Relaxed structures: P-1 Ca2V2O7(001) on P42/mnm GeO2(101)

1 cell of Ca2V2O7(001) on 2 of GeO2(101), with [010] along [1-1-1]; the film is strained by +4.2% and −2.7% in the plane and −0.3% along its normal. The learned potential PET-MAD placed the film on the substrate, for up to three pairs of terminations. DFT then relaxed up to 6 Å on each side of the interface, with the rest of the substrate held and the rest of the film rigid, and the same atoms of each slab alone.

The interface (12 Ca, 32 Ge, 106 O and 12 V atoms), relaxed in r2SCAN+rVV10:
162
Lattice="4.3996 5.2558 0 -4.3996 5.2558 0 0 0 50.4" pbc="T T F"
O 0.731 1.677 6.56
O -2.934 4.305 6.562
O 1.466 4.305 6.562
O 0.731 6.933 6.56
Ge 1.815 2.829 7.433
Ge -4.02 5.458 7.433
Ge 0.379 5.458 7.433
Ge 1.814 8.085 7.433
O -0.781 4.257 8.122
O -1.423 6.884 8.116
O 2.976 6.884 8.116
O -0.781 9.513 8.122
O 1.278 3.014 9.158
O -3.478 5.643 9.158
O 0.922 5.643 9.158
O 1.278 8.269 9.158
Ge -0.044 4.176 9.847
Ge -2.156 6.803 9.845
Ge 2.243 6.803 9.845
Ge -0.044 9.431 9.847
O -0.88 2.686 10.596
O -1.32 5.314 10.595
O 3.079 5.314 10.595
O -0.88 7.942 10.596
O 0.853 4.1 11.515
O -3.052 6.729 11.516
O 1.348 6.729 11.516
O 0.853 9.356 11.515
Ge 0 2.609 12.256
Ge -2.2 5.237 12.256
Ge 2.2 5.237 12.256
Ge 0 7.865 12.256
O -0.856 1.106 12.992
O -1.344 3.734 12.992
O 3.055 3.734 12.992
O -0.856 6.362 12.992
O 0.856 2.539 13.928
O -3.056 5.167 13.928
O 1.344 5.167 13.928
O 0.856 7.795 13.928
Ge 0 1.036 14.663
Ge -2.2 3.664 14.663
Ge 2.2 3.664 14.663
Ge 0 6.292 14.663
O -1.344 2.161 15.398
O -0.856 4.789 15.398
O 3.544 4.789 15.398
O -1.344 7.417 15.398
O 1.344 3.594 16.335
O -3.544 6.222 16.335
O 0.856 6.222 16.335
O 1.344 8.85 16.335
Ge 0 4.719 17.07
Ge -2.2 7.347 17.07
Ge 2.2 7.347 17.07
Ge 0 9.975 17.07
O -0.856 3.216 17.805
O -1.344 5.844 17.805
O 3.055 5.844 17.805
O -0.856 8.472 17.805
O 1.344 2.021 18.741
O -3.544 4.649 18.741
O 0.856 4.649 18.741
O 1.344 7.277 18.741
Ge 0 3.146 19.477
Ge -2.2 5.774 19.477
Ge 2.2 5.774 19.477
Ge 0 8.402 19.477
O -0.844 1.637 20.202
O -1.355 4.277 20.207
O 3.044 4.272 20.215
O -0.851 6.897 20.215
O 0.859 3.073 21.142
O -3.061 5.713 21.149
O 1.339 5.715 21.153
O 0.849 8.344 21.151
Ge 0.022 1.561 21.876
Ge -2.223 4.232 21.874
Ge 2.17 4.208 21.89
Ge 0.003 6.834 21.9
O -1.323 2.718 22.515
O -0.849 5.312 22.593
O 3.516 5.338 22.61
O -1.361 7.957 22.589
O 0.825 1.486 23.595
O -3.09 4.113 23.576
O 1.3 4.097 23.586
O 0.863 6.762 23.584
Ge -2.088 2.584 24.122
Ge -0.094 5.161 24.319
Ge 4.258 5.224 24.321
Ge -2.14 7.814 24.266
O -1.303 6.365 24.968
O 3.018 6.477 25.037
O -0.971 3.726 25.06
O -0.92 9.019 25.057
O 1.504 2.711 26.08
O 0.906 5.367 26.066
O -3.783 5.544 26.102
Ca -0.744 2.343 26.914
Ca -0.49 7.144 26.853
V 1.751 4.162 26.975
O 1.416 8.39 27.102
V -3.43 4.684 27.49
O 3.368 4.235 27.773
O -1.795 5.442 27.796
O 0.689 3.788 28.216
O 0.022 6.595 29.084
O -1.554 1.859 29.279
O -3.606 5.274 29.291
V -1.898 5.878 29.585
V 1.414 6.687 30.099
O -2.168 7.416 30.2
Ca 0.172 3.1 30.337
Ca -0.734 9.294 30.614
O -1.348 4.792 30.705
O 1.637 5.163 30.905
O 1.051 7.866 31.258
O -3.997 5.582 32.256
O -0.198 3.026 32.615
O 2.712 3.433 32.814
Ca -2.241 4.12 32.836
Ca 1.231 5.19 33.239
O -0.884 6.038 33.249
V 0.066 1.514 33.424
V -1.157 7.563 33.916
O 0.609 8.061 34.071
O 3.078 6.305 34.276
O -2.992 6.933 34.519
O -1.908 4.006 35.258
O 0.823 4.644 35.503
O -1.107 8.135 35.704
V 0.655 8.635 35.859
V -0.566 4.175 36.352
O -4.018 4.905 36.525
Ca 2.667 5.76 36.54
Ca -2.662 6.825 36.939
O 1.185 7.512 36.965
O -0.301 2.666 37.163
O -0.908 5.36 37.521
O -1.556 8.331 38.519
O 2.258 5.793 38.88
O -3.602 6.16 39.105
Ca 0.186 6.865 39.154
Ca -0.748 2.582 39.516
O -2.827 3.52 39.516
V 2.49 4.264 39.656
V -3.049 5.037 40.194
O 1.058 3.795 40.448
O -1.342 5.565 40.405
O -0.566 9.637 40.72
O 0.424 6.824 41.623
O -1.131 2.212 41.813
O -3.068 5.449 42.026
V -1.341 6.109 42.251
V 1.902 6.821 42.637
Ca 0.68 3.468 42.657
O -1.781 7.576 42.987
Ca -0.199 9.242 42.958
O 2.251 5.23 43.198
O -0.759 5.071 43.36
O 1.491 7.877 43.843

The strained slab of P-1 Ca2V2O7(001) alone (12 Ca, 42 O and 12 V atoms), relaxed in r2SCAN+rVV10:
66
Lattice="4.3996 5.2558 0 -4.3996 5.2558 0 0 0 32" pbc="T T F"
O 2.363 3.087 7.04
O 0.214 0.629 7.539
O 1.615 5.731 7.705
Ca -0.341 6.984 7.925
O 1.246 8.641 7.918
Ca -1.212 2.25 8.225
V 1.961 4.136 8.255
V -3.599 4.853 8.651
O -1.866 5.516 8.869
O 0.599 3.489 9.09
O 3.435 4.121 9.274
O 0.027 6.584 10.166
O -1.597 1.911 10.434
O -3.605 5.391 10.482
V -1.893 5.925 10.693
V 1.372 6.696 11.231
Ca 0.208 3.122 11.384
O -2.121 7.441 11.373
O -1.334 4.801 11.78
Ca -0.73 9.341 11.751
O 1.606 5.168 12.013
O 1.021 7.88 12.372
O -4.027 5.596 13.37
O -0.228 3.04 13.729
O 2.682 3.447 13.928
Ca -2.271 4.134 13.95
Ca 1.202 5.204 14.352
O -0.914 6.052 14.363
V 0.036 1.529 14.538
V -1.187 7.577 15.03
O 0.579 8.075 15.186
O 3.049 6.319 15.39
O 1.378 1.691 15.633
O -1.938 4.021 16.372
O 0.793 4.658 16.617
O -1.137 8.149 16.818
V 0.625 8.649 16.973
V -0.596 4.189 17.466
O -4.048 4.919 17.639
Ca 2.637 5.774 17.654
Ca -2.692 6.839 18.053
O 1.155 7.526 18.079
O -0.33 2.68 18.277
O -0.937 5.374 18.635
O -1.586 8.345 19.633
O 2.228 5.807 19.994
O 0.768 0.919 20.219
Ca 0.156 6.879 20.267
Ca -0.778 2.596 20.63
O -2.857 3.534 20.63
V 2.46 4.278 20.77
V -3.079 5.051 21.308
O -1.372 5.579 21.519
O 1.028 3.809 21.562
O -0.595 9.651 21.834
O 0.395 6.838 22.737
O -1.16 2.226 22.927
O -3.097 5.463 23.14
V -1.371 6.123 23.365
Ca 0.651 3.482 23.771
V 1.872 6.835 23.751
O -1.811 7.59 24.101
Ca -0.229 9.256 24.072
O 2.221 5.244 24.312
O -0.788 5.085 24.474
O 1.462 7.891 24.957

The interface (12 Ca, 32 Ge, 106 O and 12 V atoms), relaxed in r2SCAN+rVV10:
162
Lattice="4.3996 5.2558 0 -4.3996 5.2558 0 0 0 51.84" pbc="T T F"
O 0.731 1.677 6.715
O -2.934 4.305 6.716
O 1.466 4.305 6.716
O 0.731 6.933 6.715
Ge 1.815 2.829 7.587
Ge -4.02 5.458 7.588
Ge 0.379 5.458 7.588
Ge 1.814 8.085 7.587
O -0.781 4.257 8.276
O -1.423 6.884 8.271
O 2.976 6.884 8.271
O -0.781 9.513 8.276
O 1.278 3.014 9.312
O -3.478 5.643 9.312
O 0.922 5.643 9.312
O 1.278 8.269 9.312
Ge -0.044 4.176 10.002
Ge -2.156 6.803 10
Ge 2.243 6.803 10
Ge -0.044 9.431 10.002
O -1.32 5.314 10.75
O 3.079 5.314 10.75
O -0.88 2.686 10.751
O -0.88 7.942 10.751
O 0.853 4.1 11.67
O -3.052 6.729 11.67
O 1.348 6.729 11.67
O 0.853 9.356 11.67
Ge 0 2.609 12.411
Ge -2.2 5.237 12.411
Ge 2.2 5.237 12.411
Ge 0 7.865 12.411
O -0.856 1.106 13.146
O -1.344 3.734 13.146
O 3.055 3.734 13.146
O -0.856 6.362 13.146
O 0.856 2.539 14.082
O -3.056 5.167 14.082
O 1.344 5.167 14.082
O 0.856 7.795 14.082
Ge 0 1.036 14.818
Ge -2.2 3.664 14.818
Ge 2.2 3.664 14.818
Ge 0 6.292 14.818
O -1.344 2.161 15.553
O -0.856 4.789 15.553
O 3.544 4.789 15.553
O -1.344 7.417 15.553
O 1.344 3.594 16.489
O -3.544 6.222 16.489
O 0.856 6.222 16.489
O 1.344 8.85 16.489
Ge 0 4.719 17.224
Ge -2.2 7.347 17.224
Ge 2.2 7.347 17.224
Ge 0 9.975 17.224
O -0.856 3.216 17.96
O -1.344 5.844 17.96
O 3.055 5.844 17.96
O -0.856 8.472 17.96
O 1.344 2.021 18.896
O -3.544 4.649 18.896
O 0.856 4.649 18.896
O 1.344 7.277 18.896
Ge 0 3.146 19.631
Ge -2.2 5.774 19.631
Ge 2.2 5.774 19.631
Ge 0 8.402 19.631
O -0.835 6.887 20.338
O -0.854 1.639 20.37
O -1.356 4.275 20.381
O 3.05 4.27 20.35
O 0.851 3.076 21.29
O -3.063 5.713 21.319
O 1.347 5.705 21.296
O 0.856 8.336 21.303
Ge 2.193 4.2 21.996
Ge 0.025 6.814 22.006
Ge -0.009 1.584 22.063
Ge -2.228 4.216 22.08
O -1.336 7.925 22.648
O -1.369 2.707 22.775
O -0.854 5.344 22.772
O 3.518 5.322 22.762
O 1.351 4.075 23.65
O 0.851 1.513 23.739
O 0.822 6.779 23.735
O -3.103 4.146 23.782
Ge -2.09 7.749 24.269
Ge 0.088 5.196 24.404
Ge 4.166 5.176 24.517
Ge 2.222 7.833 24.485
O -0.924 3.871 25.133
O 3.058 6.442 25.199
O -0.974 8.855 25.151
O -1.394 6.353 25.259
O 0.86 5.304 26.023
O -3.742 5.503 26.141
V -2.181 4.813 26.289
O 1.647 8.304 26.323
Ca -0.345 7.63 27.233
Ca -0.991 1.553 27.613
O 2.939 4.432 27.562
V 1.295 4.618 27.565
O -1.605 5.294 27.713
O 0.677 3.114 28.112
O 1.097 6.073 28.457
O 0.005 0.535 29.502
O -2.126 2.91 29.927
O -0.679 8.302 29.864
Ca 1.641 2.024 30.159
O -1.31 5.457 30.554
Ca 0.784 6.459 30.601
V -0.415 9.851 30.629
V -1.613 3.912 31.131
O 0.13 3.339 31.308
O 2.593 5.126 31.453
O -3.49 4.491 31.761
O -2.406 7.418 32.5
O 0.325 6.78 32.746
O -1.605 3.289 32.946
V 0.157 2.789 33.101
V -1.064 7.249 33.594
O -0.117 1.263 33.768
Ca 2.169 5.665 33.782
O 0.687 3.913 34.207
Ca -3.16 4.599 34.182
O -0.798 8.758 34.405
O -1.405 6.064 34.764
O -2.054 3.093 35.761
O 1.745 5.649 36.12
Ca -0.298 4.554 36.341
O -4.144 5.242 36.319
Ca -1.225 8.74 36.744
O 1.059 2.637 36.754
V 2.009 7.16 36.929
V 0.786 1.112 37.422
O -1.848 5.87 37.577
O 0.622 7.626 37.782
O -1.049 1.742 38.024
O 0.035 4.668 38.763
O 2.766 4.031 39.009
O -3.574 5.84 39.223
V -1.826 5.322 39.369
V 1.385 4.54 39.841
O -2.085 3.8 40.012
Ca 0.224 8.144 39.971
Ca -0.724 1.944 40.539
O -1.286 6.423 40.483
O 1.641 6.072 40.609
O 1.063 3.389 41.048
O 0.345 0.437 42.114
O -0.094 8.141 42.238
Ca -2.212 7.178 42.544
O -1.575 2.645 42.679
Ca 1.251 6.169 42.907
V -0.094 9.639 43.103
O -0.883 5.437 43.27
O 2.707 4.499 43.601
V -1.503 3.908 43.846
O -3.271 4.185 44.342
O -0.608 3.393 45.067

The strained slab of P-1 Ca2V2O7(001) alone (12 Ca, 42 O and 12 V atoms), relaxed in r2SCAN+rVV10:
66
Lattice="4.3996 5.2558 0 -4.3996 5.2558 0 0 0 33.6" pbc="T T F"
O -2.815 5.663 7.005
O -0.147 4.876 7.727
V -1.917 5.16 8.228
O 2.672 4.548 8.457
O -2.532 3.635 8.813
V 1.079 4.685 8.967
Ca -0.262 8.14 9.145
O -1.846 6.429 9.387
Ca -1.191 1.907 9.525
O 1.091 6.186 9.829
O 0.645 3.388 9.977
O -0.077 0.435 11.023
Ca -2.681 7.12 11.535
O -0.652 8.261 11.451
O -2.121 2.65 11.585
O -1.307 5.269 12.051
Ca 0.77 6.185 12.094
V -0.398 9.791 12.227
V -1.574 3.749 12.697
O 0.175 3.22 12.842
O 2.61 5.041 13.057
O -3.439 4.404 13.299
O -2.355 7.33 14.039
O 0.375 6.693 14.284
O -1.555 3.201 14.484
V 0.207 2.701 14.639
V -1.014 7.161 15.132
O -0.066 1.175 15.306
Ca 2.219 5.577 15.321
O 0.738 3.825 15.746
Ca -3.11 4.511 15.72
O -0.748 8.671 15.944
O -1.355 5.976 16.302
O -2.004 3.005 17.3
O 1.796 5.561 17.659
Ca -0.248 4.466 17.88
O -4.093 5.154 17.857
O 1.109 2.549 18.293
Ca -1.174 8.652 18.282
V 2.059 7.072 18.468
V 0.836 1.024 18.96
O -1.797 5.782 19.115
O 0.672 7.538 19.32
O -0.998 1.654 19.562
O 0.086 4.58 20.302
O 2.817 3.943 20.547
O -3.524 5.752 20.761
V -1.776 5.234 20.907
V 1.435 4.452 21.38
Ca 0.274 8.056 21.51
O -2.034 3.712 21.55
O -1.236 6.335 22.022
Ca -0.674 1.856 22.078
O 1.691 5.984 22.147
O 1.113 3.301 22.586
O -4.004 5.605 23.653
O -0.044 8.053 23.776
Ca -2.162 7.09 24.082
O -1.524 2.557 24.217
Ca 1.301 6.081 24.445
V -0.043 9.551 24.642
O -0.832 5.349 24.808
O 2.757 4.411 25.14
V -1.453 3.82 25.384
O -3.221 4.097 25.881
O -0.558 3.305 26.605
